Relaxed point defects in ZnRh2O4 (Fd-3m)

Each is one defect in a periodic cell, named by the atoms that it adds and removes. Nearby atoms may have rearranged, and its site needn't be the most stable one. Unless it was free, the lattice is the bulk crystal's, which may come from another functional.

One interstitial H atom (HO48Rh24Zn12, charge +1), loosely relaxed in r2SCAN:
85
Lattice="-8.5204 -4.2602 4.2602 -4.2602 4.2602 8.5204 -4.2602 8.5204 -4.2602" pbc="T T T"
Rh -4.251 6.383 -2.12
Rh -6.393 8.518 -2.124
O -6.298 6.473 -2.029
O -10.534 4.144 -0.118
O -4.343 6.48 -0.075
O -6.294 8.443 -0.077
Rh -2.132 2.135 -0.003
Rh -8.501 4.27 0.007
Rh -6.389 6.399 0.012
O -4.177 2.05 0.09
O -6.467 4.356 0.096
O -8.443 6.322 0.111
Zn -11.844 5.122 0.853
Zn -7.44 1.075 1.067
Zn -7.438 9.604 1.054
O -2.211 2.047 2.047
O -10.719 2.051 2.043
Rh -10.636 0.005 2.136
O -4.176 0.092 2.051
Rh -4.257 2.139 2.132
Rh -6.388 4.271 2.139
O -8.44 4.361 2.063
O -6.496 6.317 2.056
O -8.59 -0.075 2.214
O -6.304 2.232 2.22
O -12.876 4.158 2.206
O -4.339 4.188 2.212
O -10.988 6.439 2.181
Rh -8.492 6.424 2.175
O -8.594 8.451 2.232
H -11.912 6.61 2.472
Zn -5.313 -1.067 3.198
Zn -9.568 3.186 3.199
Zn -5.3 7.475 3.208
O -8.616 -2.056 4.15
O -10.556 -0.079 4.18
O -4.332 2.222 4.18
O -6.3 4.182 4.182
O -8.583 6.487 4.202
O -10.552 8.436 4.182
Rh -8.508 -0.003 4.259
O -6.459 0.09 4.35
Rh -6.376 2.136 4.262
Rh -12.765 4.264 4.257
Rh -4.256 4.268 4.258
O -12.672 6.322 4.308
Rh -10.612 6.388 4.294
Rh -8.506 8.532 4.277
O -8.413 10.576 4.35
O -8.419 2.038 4.353
O -10.713 4.343 4.35
O -6.462 8.598 4.35
Zn -11.704 1.075 5.324
Zn -11.706 9.602 5.333
Zn -7.426 5.313 5.351
O -8.419 0.068 6.315
O -6.429 2.033 6.315
O -12.676 4.349 6.298
O -4.16 4.348 6.31
O -10.686 6.31 6.302
O -8.42 8.602 6.317
Rh -6.37 0.021 6.393
Rh -8.495 2.129 6.398
Rh -10.629 4.257 6.395
Rh -12.747 6.397 6.383
Rh -14.888 8.518 6.376
O -10.54 2.217 6.472
O -8.585 4.168 6.479
O -14.791 6.468 6.461
O -6.297 6.481 6.473
O -12.839 8.44 6.477
Zn -9.651 -1.036 7.466
Zn -5.305 3.203 7.466
Zn -9.563 7.473 7.478
O -8.587 2.216 8.442
O -10.553 4.184 8.44
O -12.836 6.478 8.42
Rh -10.636 2.143 8.519
Rh -8.511 4.263 8.527
Rh -14.882 6.375 8.511
O -10.737 0.103 8.601
O -12.682 2.055 8.59
O -6.461 4.345 8.608
O -10.722 2.047 10.566
Rh -12.772 2.138 10.637

One interstitial H atom (HO48Rh24Zn12, atomic moments summing to 1 μB), loosely relaxed in r2SCAN:
85
Lattice="-8.5204 -4.2602 4.2602 -4.2602 4.2602 8.5204 -4.2602 8.5204 -4.2602" pbc="T T T"
Rh -4.249 6.38 -2.133
O -6.3 6.473 -2.053
Rh -6.392 8.513 -2.124
O -10.526 4.143 -0.106
O -4.312 6.481 -0.095
O -6.292 8.439 -0.079
Rh -2.134 2.135 -0.004
Rh -8.484 4.265 0.009
Rh -6.358 6.391 0.007
O -4.177 2.049 0.094
O -6.443 4.345 0.089
O -8.406 6.312 0.083
Zn -11.818 5.144 0.873
Zn -7.439 1.07 1.075
Zn -7.452 9.581 1.069
O -10.715 2.047 2.043
O -2.209 2.046 2.048
O -6.279 6.283 2.021
Rh -10.636 -0.001 2.128
O -4.178 0.083 2.052
Rh -4.256 2.129 2.138
O -8.402 4.339 2.055
Rh -6.358 4.269 2.136
O -8.589 -0.08 2.216
O -6.305 2.209 2.226
O -12.875 4.152 2.201
O -4.31 4.171 2.223
Rh -8.512 6.41 2.151
O -11.091 6.466 2.207
O -8.625 8.461 2.221
H -12.02 6.652 2.469
Zn -5.302 -1.073 3.216
Zn -9.555 3.202 3.185
Zn -5.279 7.459 3.188
O -8.621 -2.054 4.156
O -10.565 -0.078 4.178
O -4.332 2.219 4.185
O -6.294 4.182 4.184
O -8.619 6.485 4.198
O -10.568 8.444 4.184
Rh -8.517 0.002 4.263
Rh -6.38 2.136 4.265
Rh -12.766 4.264 4.257
O -10.714 4.347 4.347
Rh -4.252 4.27 4.267
O -12.712 6.324 4.335
Rh -10.642 6.397 4.295
Rh -8.512 8.522 4.262
O -6.458 8.59 4.341
O -8.412 10.574 4.338
O -6.47 0.09 4.351
O -8.426 2.044 4.352
Zn -11.711 1.082 5.331
Zn -7.451 5.339 5.316
Zn -11.712 9.603 5.331
O -8.46 0.09 6.318
O -6.437 2.048 6.317
O -4.161 4.347 6.32
O -12.665 4.364 6.298
O -10.687 6.314 6.31
O -8.416 8.595 6.309
Rh -6.395 0.03 6.397
Rh -8.503 2.14 6.396
Rh -10.625 4.266 6.393
Rh -12.75 6.399 6.392
Rh -14.888 8.518 6.387
O -10.546 2.222 6.478
O -8.579 4.183 6.477
O -14.796 6.466 6.463
O -6.301 6.475 6.469
O -12.843 8.445 6.475
Zn -9.665 -1.034 7.475
Zn -5.305 3.198 7.466
Zn -9.556 7.468 7.47
O -8.587 2.221 8.439
O -10.552 4.186 8.44
O -12.832 6.468 8.434
Rh -10.635 2.144 8.528
Rh -8.509 4.265 8.526
Rh -14.88 6.37 8.513
O -10.736 0.106 8.615
O -12.671 2.056 8.611
O -6.46 4.345 8.607
O -10.721 2.048 10.578
Rh -12.773 2.135 10.646
